Relaxed structures: P63mc Ru7B3(0001) on Fm-3m Rb2SnCl6(111)

1 cell of Ru7B3(0001) on 1 of Rb2SnCl6(111), with [1-210] along [10-1]; the film is strained by −4.9% and −4.9% in the plane and +4.9% along its normal. The learned potential PET-MAD placed the film on the substrate, for up to three pairs of terminations. DFT then relaxed up to 6 Å on each side of the interface, with the rest of the substrate held and the rest of the film rigid, and the same atoms of each slab alone.

The interface (15 B, 24 Cl, 8 Rb, 35 Ru and 4 Sn atoms), relaxed in r2SCAN+rVV10:
86
Lattice="7.087 0 0 -3.5435 6.1376 0 0 0 48" pbc="T T F"
Cl 1.737 1.01 7.016
Cl 5.344 1.005 7.021
Cl 3.543 4.129 7.014
Rb 0 4.092 7.183
Sn 0.002 0 8.395
Cl -0.003 1.983 9.845
Cl -1.826 5.146 9.845
Cl 1.827 5.145 9.842
Rb 3.544 2.048 9.915
Rb 0 0 12.788
Cl 3.544 0.051 12.824
Cl 1.816 3.043 12.824
Cl 5.271 3.043 12.824
Sn 3.543 2.046 14.234
Cl 1.816 1.048 15.645
Cl 5.271 1.048 15.645
Cl 3.544 4.041 15.645
Rb 0 4.092 15.681
Rb 3.543 2.046 18.574
Cl 0 2.097 18.61
Cl -1.728 5.089 18.61
Cl 1.728 5.089 18.61
Sn 0 4.092 20.021
Cl -1.728 3.094 21.431
Cl 1.728 3.094 21.431
Cl 0 6.087 21.431
Rb 0 0 21.467
Rb -0.004 4.125 24.216
Cl 1.763 1.082 24.419
Cl 5.258 1.088 24.394
Cl 3.54 4.09 24.409
Sn -0.008 0.048 25.812
Rb 3.739 2.165 27.171
Cl -1.456 5.225 27.489
Cl 0.319 2.197 27.724
Cl 1.863 5.084 28.123
Ru -1.409 5.625 29.78
Ru 0.669 1.917 30.031
Ru 2.922 5.74 30.122
Ru 0.709 4.45 30.32
Ru 4.216 0.943 30.982
Ru -1.592 3.162 30.973
Ru 2.934 3.155 31.05
B 2.16 1.119 31.171
B 6.262 1.272 31.333
B -2.752 4.842 31.257
Ru -0.681 5.246 32.324
Ru 0.627 2.993 32.43
Ru 1.918 5.227 32.463
Ru 0.598 0.399 32.552
Ru 2.878 1.671 33.275
Ru 4.197 3.958 33.335
Ru 5.508 1.677 33.413
B 4.139 0.082 33.882
B -0.859 3.644 33.882
B 2.176 3.569 33.884
Ru 0.697 1.891 34.918
Ru -1.539 5.758 34.902
Ru 2.931 5.765 34.867
Ru 0.705 4.472 35.027
Ru 4.236 0.918 35.826
Ru -1.533 3.183 35.827
Ru 2.932 3.194 35.828
B 2.188 1.242 36.349
B 6.296 1.244 36.348
B 4.244 4.801 36.352
Ru 0.702 2.937 37.345
Ru -0.636 5.242 37.345
Ru 2.029 5.246 37.347
Ru 0.698 0.384 37.632
Ru 2.933 1.675 38.335
Ru 5.549 1.677 38.332
Ru 4.241 3.94 38.34
B 4.241 0.039 38.754
B -0.772 3.624 38.755
B 2.17 3.628 38.755
Ru 0.699 1.927 39.869
Ru -1.508 5.751 39.872
Ru 2.906 5.753 39.87
Ru 0.699 4.479 39.985
Ru 4.245 0.916 40.645
Ru -1.532 3.19 40.651
Ru 2.927 3.193 40.652
B 2.234 1.271 41.044
B 6.255 1.272 41.047
B 4.243 4.755 41.046

The strained slab of P63mc Ru7B3(0001) alone (15 B and 35 Ru atoms), relaxed in r2SCAN+rVV10:
50
Lattice="7.087 0 0 -3.5435 6.1376 0 0 0 25.6" pbc="T T F"
Ru 0.695 1.964 7.29
Ru -1.488 5.744 7.274
Ru 2.873 5.742 7.277
Ru 0.688 4.486 7.593
Ru 4.235 0.965 8.246
Ru -1.574 3.178 8.249
Ru 2.958 3.177 8.252
B 2.166 1.239 8.54
B 6.304 1.241 8.537
B 4.236 4.834 8.534
Ru 0.689 2.989 9.672
Ru -0.614 5.242 9.661
Ru 1.99 5.241 9.659
Ru 0.687 0.402 9.862
Ru 2.921 1.685 10.608
Ru 5.543 1.684 10.607
Ru 4.232 3.954 10.593
B 4.232 0.095 11.142
B -0.829 3.616 11.142
B 2.207 3.618 11.142
Ru 0.688 1.89 12.14
Ru -1.557 5.777 12.149
Ru 2.931 5.78 12.143
Ru 0.688 4.48 12.269
Ru 4.227 0.924 13.085
Ru -1.542 3.189 13.085
Ru 2.922 3.2 13.086
B 2.179 1.248 13.608
B 6.287 1.25 13.607
B 4.235 4.808 13.61
Ru 0.693 2.943 14.604
Ru -0.645 5.249 14.604
Ru 2.02 5.252 14.606
Ru 0.688 0.39 14.89
Ru 2.924 1.681 15.594
Ru 5.54 1.684 15.59
Ru 4.232 3.947 15.599
B 4.232 0.045 16.013
B -0.781 3.631 16.014
B 2.161 3.634 16.014
Ru 0.69 1.934 17.128
Ru -1.517 5.757 17.13
Ru 2.897 5.759 17.129
Ru 0.69 4.486 17.243
Ru 4.236 0.922 17.904
Ru -1.541 3.196 17.91
Ru 2.918 3.199 17.911
B 2.225 1.277 18.303
B 6.245 1.278 18.306
B 4.234 4.761 18.304

The interface (15 B, 24 Cl, 8 Rb, 35 Ru and 4 Sn atoms), relaxed in r2SCAN+rVV10:
86
Lattice="7.087 0 0 -3.5435 6.1376 0 0 0 48" pbc="T T F"
Cl 1.737 1.01 7.022
Cl 5.344 1.005 7.027
Cl 3.543 4.129 7.02
Rb 0 4.092 7.189
Sn 0.002 0 8.401
Cl 1.827 5.145 9.848
Cl -0.003 1.983 9.851
Rb 3.544 2.048 9.921
Cl -1.826 5.146 9.851
Rb 0 0 12.793
Cl 3.544 0.051 12.83
Cl 1.816 3.043 12.83
Cl 5.271 3.043 12.83
Sn 3.543 2.046 14.24
Cl 1.816 1.048 15.651
Cl 5.271 1.048 15.651
Cl 3.544 4.041 15.651
Rb 0 4.092 15.687
Rb 3.543 2.046 18.58
Cl 0 2.097 18.616
Cl -1.728 5.089 18.616
Cl 1.728 5.089 18.616
Sn 0 4.092 20.027
Cl -1.728 3.094 21.437
Cl 1.728 3.094 21.437
Cl 0 6.087 21.437
Rb 0 0 21.473
Rb 0.002 4.085 24.303
Cl 1.807 1.027 24.473
Cl 5.308 1.024 24.464
Cl 3.543 4.047 24.475
Sn -3.533 6.123 25.857
Rb 3.539 2.037 27.247
Cl -0.018 2.104 27.487
Cl -1.709 5.06 27.521
Cl 1.697 5.105 27.486
Ru -0.035 1.552 29.801
Ru -2.199 5.342 29.845
Ru 2.164 5.379 29.807
B 2.026 1.169 30.157
B 4.995 1.204 30.23
B 3.519 3.771 30.154
Ru 1.306 3.325 30.808
Ru -1.342 3.303 31.245
Ru 3.479 2.061 31.284
Ru -0.009 5.617 31.269
Ru 1.276 0.733 32.105
Ru 3.529 4.641 32.092
Ru 5.758 0.753 32.166
B 0.053 2.444 32.581
B 1.449 4.849 32.584
B -1.572 4.972 32.669
Ru 2.072 2.885 33.506
Ru 3.449 0.581 33.726
Ru 4.76 2.852 33.728
Ru -0.128 4.163 33.86
Ru -0.059 1.527 34.489
Ru 2.187 5.412 34.492
Ru -2.304 5.415 34.683
B 5.035 1.178 35.114
B 1.96 1.297 35.089
B 3.395 3.78 35.088
Ru 0.014 5.607 36.143
Ru -1.31 3.307 36.15
Ru 1.34 3.312 36.15
Ru 3.558 2.031 36.306
Ru 1.336 0.744 37.059
Ru 5.781 0.745 37.056
Ru 3.559 4.595 37.062
B 0.017 2.312 37.546
B -1.506 4.954 37.539
B 1.536 4.957 37.547
Ru 3.56 0.552 38.573
Ru 2.285 2.76 38.579
Ru 4.83 2.757 38.577
Ru 0.011 4.07 38.668
Ru 0.015 1.501 39.526
Ru -2.211 5.355 39.52
Ru 2.244 5.356 39.525
B 1.899 1.063 40.383
B 5.226 1.063 40.411
B 3.563 3.94 40.386
Ru -1.253 3.339 40.856
Ru 1.289 3.339 40.866
Ru 0.02 5.536 40.856
Ru 3.553 2.023 40.982

The strained slab of P63mc Ru7B3(0001) alone (15 B and 35 Ru atoms), relaxed in r2SCAN+rVV10:
50
Lattice="7.087 0 0 -3.5435 6.1376 0 0 0 24" pbc="T T F"
Ru -0.028 1.434 6.443
Ru -2.276 5.36 6.485
Ru 2.209 5.373 6.484
B 3.509 3.683 6.627
B 2.059 1.176 6.651
B 4.969 1.194 6.659
Ru -1.371 3.26 7.504
Ru 1.314 3.265 7.45
Ru 3.506 1.986 7.813
Ru -0.034 5.556 7.848
Ru 3.509 4.616 8.619
Ru 1.282 0.74 8.697
Ru 5.736 0.744 8.706
B -0.023 2.498 9.075
B 1.484 4.851 9.137
B -1.561 4.864 9.151
Ru 2.143 2.89 10.115
Ru 4.852 2.891 10.144
Ru 3.503 0.614 10.247
Ru -0.043 4.217 10.415
Ru -0.037 1.547 10.975
Ru -2.281 5.438 11.127
Ru 2.217 5.439 11.09
B 1.963 1.279 11.627
B 5.054 1.259 11.632
B 3.492 3.796 11.601
Ru -1.351 3.326 12.668
Ru 1.299 3.332 12.669
Ru -0.027 5.627 12.661
Ru 3.517 2.051 12.825
Ru 1.295 0.764 13.578
Ru 5.74 0.765 13.574
Ru 3.518 4.614 13.581
B -0.024 2.332 14.064
B -1.548 4.974 14.057
B 1.495 4.977 14.065
Ru 3.518 0.572 15.091
Ru 2.244 2.78 15.098
Ru 4.789 2.777 15.095
Ru -0.03 4.09 15.186
Ru -0.026 1.521 16.044
Ru -2.252 5.375 16.038
Ru 2.203 5.376 16.044
B 1.858 1.083 16.901
B 5.185 1.083 16.929
B 3.522 3.96 16.904
Ru -1.294 3.359 17.374
Ru 1.248 3.358 17.384
Ru -0.021 5.555 17.374
Ru 3.512 2.042 17.5
